Relaxed structures from a DFT study of Ru substituting for Al at the (112)[1-10] symmetric tilt grain boundary in θ-CuAl2

They can include metastable forms and reference structures, such as a clean host or a free molecule. Learned potentials proposed many of the starting structures, and made any amorphous part.

A slab (Al91Cu46Ru), relaxed in r2SCAN with the first 26 atoms held:
138
Lattice="8.4873 4.8752 0 0 9.7504 0 0 0 36.73" pbc="T T F"
Al 4.653 9.861 16.33
Cu 5.326 12.283 16.344
Cu 1.134 2.365 16.442
Cu 1.128 7.278 16.404
Cu 5.34 7.372 16.353
Al 7.498 8.501 16.944
Al 7.402 13.268 17.236
Al 3.289 3.054 17.622
Al 3.202 7.982 17.62
Al 0.022 5.878 18.091
Al 8.321 5.877 18.073
Cu 2.542 5.522 18.235
Cu 2.274 10.495 18.33
Al 5.314 6.227 18.544
Cu 5.461 8.673 18.502
Al 5.428 11.358 18.605
Al 1.071 3.484 19.176
Al 1.094 8.432 19.334
Cu 7.394 7.242 19.864
Cu 7.496 12.094 19.878
Cu 3.29 2.313 19.969
Cu 3.291 7.186 19.957
Al 6.75 4.679 20.083
Al 3.899 9.619 20.14
Al 6.899 9.654 20.135
Al 3.986 4.658 20.159
Al 3.208 8.316 6.544
Al 3.201 3.481 6.977
Cu 3.2 6.043 7.181
Al 7.557 6.231 7.545
Al 7.325 11.104 7.536
Al 1.129 4.963 7.657
Al 5.26 4.969 7.692
Cu 1.135 7.437 7.79
Cu 5.272 7.444 7.807
Cu 1.139 2.539 7.92
Cu 5.266 12.295 7.929
Al 1.752 9.947 7.957
Al 4.644 9.95 7.975
Al 7.392 8.65 8.604
Al 7.492 13.519 8.594
Al 3.204 7.395 9.35
Al 3.206 2.401 9.471
Cu 1.094 3.79 10.005
Cu 5.313 3.796 10.025
Al 0.335 6.222 10.02
Al 6.066 6.238 10.046
Cu 1.069 8.616 10.01
Cu 5.327 8.627 10.04
Al 0.317 1.348 10.063
Al 6.086 11.11 10.08
Al 3.202 5.057 10.68
Al 3.195 9.833 10.711
Al 7.441 8.581 11.437
Al 7.439 13.453 11.434
Al 1.839 2.515 12.096
Cu 1.077 4.948 12.102
Cu 5.318 4.962 12.132
Al 1.842 7.39 12.088
Al 4.543 7.405 12.113
Cu 1.064 9.822 12.105
Cu 5.323 9.842 12.146
Al 4.558 12.284 12.119
Al 7.44 6.228 12.748
Al 7.441 11.1 12.755
Al 3.196 4.882 13.525
Al 3.192 9.728 13.518
Al 0.258 3.646 14.15
Cu 1.066 1.269 14.181
Al 6.098 3.705 14.21
Cu 1.062 6.145 14.175
Cu 5.324 6.173 14.213
Al 0.272 8.527 14.164
Al 6.088 8.587 14.226
Cu 5.316 11.037 14.229
Al 3.188 2.525 14.853
Al 3.193 7.407 14.864
Al 7.442 5.952 15.543
Al 7.453 10.951 15.559
Al 1.78 4.774 16.071
Al 1.82 9.681 16.083
Al 4.603 4.946 16.242
Al 1.132 1.113 20.709
Al 1.179 5.899 20.701
Al 5.373 7.27 21.393
Al 5.402 12.133 21.374
Al 2.465 3.545 22.135
Cu 3.266 6.016 22.14
Cu 7.504 6.042 22.057
Al 2.47 8.409 22.126
Al 8.303 8.423 22.105
Cu 3.257 10.902 22.14
Cu 7.55 10.927 22.111
Al 8.296 13.331 22.08
Al 5.385 4.737 22.748
Al 5.407 9.602 22.67
Al 1.129 1.248 23.554
Al 1.148 6.121 23.578
Cu 7.521 4.851 24.15
Al 4.001 2.403 24.212
Cu 3.217 4.82 24.228
Al 4.006 7.269 24.243
Al 6.77 7.273 24.218
Cu 3.213 9.681 24.197
Cu 7.57 9.688 24.194
Al 6.73 12.152 24.157
Al 1.178 8.457 24.934
Al 1.096 3.551 24.96
Al 5.391 9.727 25.278
Al 5.345 5.002 25.501
Cu 7.544 13.36 26.208
Cu 3.201 3.626 26.336
Al 2.428 6.091 26.333
Al 8.393 6.067 26.308
Cu 3.299 8.47 26.419
Cu 7.449 8.47 26.428
Al 2.753 10.881 26.434
Al 8.008 10.903 26.428
Al 5.365 12.241 26.766
Al 5.346 7.312 27.16
Ru 5.366 9.989 27.604
Al 1.148 3.411 27.801
Al 1.039 8.45 27.765
Al 6.403 4.889 27.88
Cu 3.418 2.239 28.593
Al 3.532 4.695 28.583
Cu 7.327 12.146 28.564
Cu 7.434 7.031 28.653
Cu 3.273 7.111 28.661
Al 1.114 6.003 28.842
Al 3.284 9.495 28.938
Al 7.442 9.481 28.922
Al 1.104 1.097 29.13
Cu 5.363 8.392 29.681
Cu 5.394 3.642 29.763
Al 5.382 11.032 29.892
Al 5.34 6.087 30.055
Al 7.641 4.527 30.193

A slab (Al91Cu46Ru), relaxed in r2SCAN with the first 26 atoms held:
138
Lattice="8.4873 4.8752 0 0 9.7504 0 0 0 36.73" pbc="T T F"
Al 4.653 9.861 16.33
Cu 5.326 12.283 16.344
Cu 1.134 2.365 16.442
Cu 1.128 7.278 16.404
Cu 5.34 7.372 16.353
Al 7.498 8.501 16.944
Al 7.402 13.268 17.236
Al 3.289 3.054 17.622
Al 3.202 7.982 17.62
Al 0.022 5.878 18.091
Al 8.321 5.877 18.073
Cu 2.542 5.522 18.235
Cu 2.274 10.495 18.33
Al 5.314 6.227 18.544
Cu 5.461 8.673 18.502
Al 5.428 11.358 18.605
Al 1.071 3.484 19.176
Al 1.094 8.432 19.334
Cu 7.394 7.242 19.864
Cu 7.496 12.094 19.878
Cu 3.29 2.313 19.969
Cu 3.291 7.186 19.957
Al 6.75 4.679 20.083
Al 3.899 9.619 20.14
Al 6.899 9.654 20.135
Al 3.986 4.658 20.159
Al 3.195 8.303 6.704
Cu 3.186 6.044 7.403
Al 1.005 4.994 7.517
Al 7.568 6.276 7.5
Al 7.289 11.15 7.491
Al 5.363 5 7.562
Al 3.184 3.626 7.783
Cu 1.121 7.46 7.847
Cu 5.256 7.469 7.869
Cu 1.037 2.578 7.961
Al 1.813 10.052 8.042
Cu 5.337 12.334 7.98
Al 4.58 10.05 8.052
Al 7.345 8.69 8.62
Al 7.52 13.559 8.613
Al 3.193 7.315 9.505
Ru 3.198 2.195 9.798
Cu 1.01 3.823 9.995
Cu 5.388 3.828 10.019
Al 0.288 6.223 10.019
Al 6.1 6.232 10.046
Cu 1.064 8.596 10.039
Al 0.387 1.352 10.078
Cu 5.319 8.605 10.071
Al 6 11.114 10.098
Al 3.198 4.805 10.65
Al 3.184 9.729 10.801
Al 7.431 8.583 11.448
Al 7.439 13.45 11.451
Al 1.845 2.539 12.08
Cu 1.057 4.965 12.098
Cu 5.329 4.979 12.133
Al 1.825 7.383 12.115
Al 4.545 7.398 12.143
Al 4.545 12.312 12.101
Cu 1.052 9.79 12.151
Cu 5.322 9.81 12.19
Al 7.453 6.221 12.753
Al 7.423 11.094 12.758
Al 3.193 4.894 13.516
Al 3.191 9.705 13.579
Al 0.271 3.651 14.147
Cu 1.083 1.279 14.175
Al 6.09 3.708 14.212
Cu 1.054 6.139 14.184
Cu 5.326 6.167 14.223
Al 0.252 8.517 14.189
Al 6.105 8.581 14.242
Cu 5.296 11.047 14.221
Al 3.186 2.538 14.844
Al 3.19 7.393 14.878
Al 7.454 5.945 15.539
Al 7.438 10.956 15.561
Al 1.782 4.772 16.076
Al 1.816 9.683 16.092
Al 4.596 4.943 16.247
Al 1.144 1.107 20.708
Al 1.184 5.899 20.694
Al 5.377 7.289 21.392
Al 5.402 12.127 21.386
Cu 7.509 6.038 22.043
Al 2.464 3.543 22.135
Cu 3.274 6.016 22.135
Al 2.486 8.418 22.134
Al 8.3 8.424 22.089
Cu 7.548 10.931 22.092
Al 8.31 13.327 22.07
Cu 3.27 10.904 22.159
Al 5.394 4.736 22.74
Al 5.397 9.606 22.74
Al 1.134 1.232 23.542
Al 1.152 6.11 23.552
Cu 7.522 4.835 24.134
Cu 3.243 4.813 24.215
Al 6.739 7.262 24.151
Cu 3.243 9.69 24.219
Cu 7.525 9.706 24.151
Al 6.743 12.142 24.154
Al 4.002 2.395 24.257
Al 3.999 7.268 24.25
Al 1.143 3.572 24.909
Al 1.144 8.45 24.907
Al 5.358 4.921 25.487
Al 5.358 9.794 25.486
Al 8.346 6.106 26.237
Cu 7.499 8.461 26.221
Al 8.343 10.981 26.245
Cu 7.502 13.341 26.213
Al 2.525 6.095 26.349
Cu 3.226 3.639 26.359
Cu 3.231 8.515 26.36
Al 2.529 10.97 26.354
Al 5.306 7.293 26.991
Al 5.306 12.174 26.991
Al 1.039 3.644 27.782
Al 6.476 5.004 27.85
Al 1.037 8.518 27.779
Al 6.463 9.879 27.851
Cu 7.353 7.358 28.544
Cu 7.353 12.228 28.54
Cu 3.256 2.389 28.595
Al 3.433 4.828 28.607
Cu 3.255 7.264 28.591
Al 3.428 9.703 28.617
Al 1.002 1.219 28.953
Al 1.004 6.094 28.953
Cu 5.362 3.727 29.609
Cu 5.359 8.603 29.613
Al 5.336 6.232 29.931
Al 5.332 11.107 29.94
Al 7.639 4.584 30.191
Al 7.629 9.48 30.196

A slab (Al91Cu46Ru), relaxed in r2SCAN with the first 26 atoms held:
138
Lattice="8.4873 4.8752 0 0 9.7504 0 0 0 36.73" pbc="T T F"
Al 4.653 9.861 16.33
Cu 5.326 12.283 16.344
Cu 1.134 2.365 16.442
Cu 1.128 7.278 16.404
Cu 5.34 7.372 16.353
Al 7.498 8.501 16.944
Al 7.402 13.268 17.236
Al 3.289 3.054 17.622
Al 3.202 7.982 17.62
Al 0.022 5.878 18.091
Al 8.321 5.877 18.073
Cu 2.542 5.522 18.235
Cu 2.274 10.495 18.33
Al 5.314 6.227 18.544
Cu 5.461 8.673 18.502
Al 5.428 11.358 18.605
Al 1.071 3.484 19.176
Al 1.094 8.432 19.334
Cu 7.394 7.242 19.864
Cu 7.496 12.094 19.878
Cu 3.29 2.313 19.969
Cu 3.291 7.186 19.957
Al 6.75 4.679 20.083
Al 3.899 9.619 20.14
Al 6.899 9.654 20.135
Al 3.986 4.658 20.159
Al 3.206 8.315 6.546
Al 3.2 3.483 6.978
Cu 3.199 6.043 7.182
Al 7.556 6.232 7.543
Al 7.324 11.103 7.538
Al 1.127 4.963 7.656
Al 5.26 4.97 7.692
Cu 1.133 7.437 7.792
Cu 5.271 7.444 7.805
Cu 1.137 2.54 7.919
Cu 5.265 12.296 7.932
Al 1.751 9.947 7.956
Al 4.644 9.95 7.977
Al 7.391 8.65 8.604
Al 7.492 13.52 8.595
Al 3.204 7.395 9.35
Al 3.205 2.401 9.47
Cu 1.095 3.791 10.002
Cu 5.313 3.796 10.026
Al 0.334 6.222 10.021
Al 6.065 6.239 10.046
Cu 1.069 8.616 10.01
Cu 5.326 8.627 10.041
Al 0.317 1.349 10.063
Al 6.085 11.109 10.081
Al 3.202 5.058 10.681
Al 3.196 9.834 10.71
Al 7.442 8.579 11.435
Al 7.439 13.455 11.435
Al 1.838 2.516 12.095
Cu 1.074 4.948 12.101
Cu 5.318 4.962 12.132
Al 1.843 7.39 12.088
Al 4.543 7.404 12.113
Cu 1.067 9.823 12.105
Cu 5.323 9.841 12.148
Al 4.559 12.285 12.12
Al 7.441 6.228 12.747
Al 7.44 11.101 12.753
Al 3.196 4.884 13.523
Al 3.192 9.727 13.521
Al 0.256 3.646 14.149
Cu 1.069 1.269 14.181
Al 6.1 3.705 14.211
Cu 1.059 6.146 14.174
Cu 5.325 6.172 14.214
Al 0.271 8.528 14.162
Al 6.087 8.587 14.226
Cu 5.315 11.038 14.23
Al 3.189 2.529 14.853
Al 3.192 7.404 14.864
Al 7.444 5.954 15.541
Al 7.452 10.95 15.56
Al 1.782 4.774 16.068
Al 1.814 9.68 16.086
Al 4.596 4.948 16.244
Al 1.142 1.107 20.72
Al 1.177 5.905 20.7
Al 5.377 7.29 21.385
Al 5.399 12.101 21.368
Al 2.463 3.543 22.132
Cu 3.268 6.023 22.123
Cu 7.513 6.038 22.072
Al 2.477 8.421 22.136
Al 8.302 8.427 22.093
Cu 7.54 10.925 22.11
Al 8.305 13.324 22.101
Cu 3.27 10.905 22.161
Al 5.406 4.705 22.647
Al 5.392 9.601 22.738
Al 1.141 1.242 23.584
Al 1.15 6.134 23.565
Al 4.012 2.399 24.239
Cu 3.222 4.832 24.207
Cu 7.559 4.83 24.196
Al 3.981 7.296 24.243
Al 6.781 7.268 24.195
Cu 3.224 9.694 24.227
Cu 7.542 9.702 24.164
Al 6.765 12.145 24.223
Al 1.19 3.582 24.929
Al 1.107 8.437 24.957
Al 5.379 5.082 25.23
Al 5.367 9.683 25.47
Cu 7.566 8.45 26.235
Al 2.448 11.038 26.311
Al 8.345 10.972 26.29
Cu 3.388 3.708 26.402
Cu 3.197 8.507 26.376
Cu 7.398 13.339 26.362
Al 2.583 6.07 26.486
Al 8.089 6.015 26.585
Al 5.309 11.951 26.871
Al 5.384 7.349 26.985
Al 5.492 4.779 27.64
Al 1.141 3.748 27.738
Al 1.09 8.504 27.805
Al 6.476 9.794 27.883
Al 3.572 9.705 28.535
Cu 3.341 2.424 28.589
Cu 3.421 7.218 28.65
Cu 7.314 12.034 28.589
Cu 7.512 7.579 28.682
Ru 7.637 4.847 28.796
Al 1.147 1.32 28.943
Al 1.051 6.17 29.076
Al 3.264 4.8 29.177
Cu 5.407 3.672 29.727
Cu 5.394 8.579 29.698
Al 5.753 6.19 29.852
Al 5.323 11.068 29.987
Al 7.628 9.653 30.243

A slab (Al91Cu46Ru), relaxed in r2SCAN with the first 26 atoms held:
138
Lattice="8.4873 4.8752 0 0 9.7504 0 0 0 36.73" pbc="T T F"
Al 4.653 9.861 16.33
Cu 5.326 12.283 16.344
Cu 1.134 2.365 16.442
Cu 1.128 7.278 16.404
Cu 5.34 7.372 16.353
Al 7.498 8.501 16.944
Al 7.402 13.268 17.236
Al 3.289 3.054 17.622
Al 3.202 7.982 17.62
Al 0.022 5.878 18.091
Al 8.321 5.877 18.073
Cu 2.542 5.522 18.235
Cu 2.274 10.495 18.33
Al 5.314 6.227 18.544
Cu 5.461 8.673 18.502
Al 5.428 11.358 18.605
Al 1.071 3.484 19.176
Al 1.094 8.432 19.334
Cu 7.394 7.242 19.864
Cu 7.496 12.094 19.878
Cu 3.29 2.313 19.969
Cu 3.291 7.186 19.957
Al 6.75 4.679 20.083
Al 3.899 9.619 20.14
Al 6.899 9.654 20.135
Al 3.986 4.658 20.159
Al 3.207 8.314 6.542
Al 3.201 3.482 6.976
Cu 3.199 6.043 7.184
Al 7.557 6.23 7.543
Al 7.324 11.102 7.535
Al 1.127 4.962 7.655
Al 5.26 4.968 7.692
Cu 1.134 7.436 7.791
Cu 5.271 7.443 7.806
Cu 1.138 2.539 7.919
Cu 5.265 12.294 7.928
Al 1.752 9.945 7.955
Al 4.642 9.949 7.976
Al 7.391 8.649 8.604
Al 7.492 13.518 8.594
Al 3.204 7.397 9.349
Al 3.206 2.4 9.469
Cu 1.095 3.79 10.003
Cu 5.314 3.795 10.024
Al 0.334 6.222 10.02
Al 6.066 6.238 10.045
Cu 1.068 8.616 10.009
Cu 5.326 8.626 10.041
Al 0.317 1.348 10.062
Al 6.085 11.108 10.079
Al 3.203 5.057 10.678
Al 3.195 9.833 10.71
Al 7.442 8.58 11.435
Al 7.439 13.453 11.435
Al 1.838 2.514 12.096
Cu 1.077 4.948 12.101
Cu 5.318 4.962 12.13
Al 1.843 7.39 12.086
Al 4.543 7.404 12.113
Cu 1.066 9.822 12.105
Cu 5.323 9.841 12.147
Al 4.558 12.284 12.119
Al 7.441 6.228 12.746
Al 7.441 11.099 12.753
Al 3.197 4.882 13.523
Al 3.192 9.727 13.519
Al 0.259 3.646 14.149
Cu 1.067 1.269 14.181
Al 6.1 3.705 14.209
Cu 1.061 6.146 14.174
Cu 5.326 6.172 14.212
Al 0.273 8.527 14.163
Al 6.088 8.587 14.226
Cu 5.316 11.037 14.23
Al 3.189 2.526 14.853
Al 3.194 7.405 14.863
Al 7.443 5.949 15.543
Al 7.454 10.95 15.558
Al 1.779 4.774 16.071
Al 1.816 9.681 16.084
Al 4.597 4.947 16.239
Al 1.145 1.103 20.707
Al 1.18 5.895 20.697
Al 5.372 7.309 21.392
Al 5.402 12.124 21.381
Cu 7.504 6.058 22.031
Al 8.322 13.329 22.049
Al 2.468 3.54 22.134
Cu 3.277 6.016 22.128
Al 2.502 8.417 22.135
Al 8.301 8.436 22.108
Cu 7.545 10.92 22.111
Cu 3.276 10.9 22.152
Al 5.386 4.746 22.733
Al 5.412 9.616 22.798
Al 1.15 1.238 23.528
Al 1.158 6.091 23.543
Cu 7.523 4.854 24.084
Al 6.714 12.141 24.136
Al 3.992 2.388 24.241
Cu 3.243 4.819 24.209
Al 4.046 7.265 24.226
Al 6.774 7.277 24.198
Cu 3.3 9.7 24.229
Cu 7.531 9.703 24.206
Al 1.185 8.453 24.778
Al 1.137 3.568 24.924
Al 5.368 4.906 25.497
Al 5.427 9.792 25.655
Cu 7.52 13.353 26.112
Al 8.377 6.102 26.197
Cu 3.225 3.616 26.313
Al 2.507 6.122 26.297
Cu 3.334 8.511 26.35
Cu 7.524 8.509 26.333
Al 8.258 10.995 26.283
Al 2.587 10.919 26.392
Al 5.402 12.207 26.94
Al 5.376 7.224 26.962
Al 1.074 8.549 27.45
Al 1.151 3.508 27.852
Al 6.623 4.913 27.872
Cu 3.315 2.345 28.533
Al 3.567 4.805 28.462
Cu 7.415 7.202 28.483
Cu 3.374 7.223 28.57
Al 7.394 9.692 28.563
Cu 7.438 12.255 28.57
Al 1.168 6.169 28.877
Al 3.255 9.629 28.855
Al 0.946 1.098 29.112
Cu 5.399 8.553 29.309
Al 5.368 11.054 29.513
Cu 5.354 3.68 29.58
Ru 1.231 8.517 29.799
Al 5.435 6.185 29.863
Al 7.523 4.403 30.427
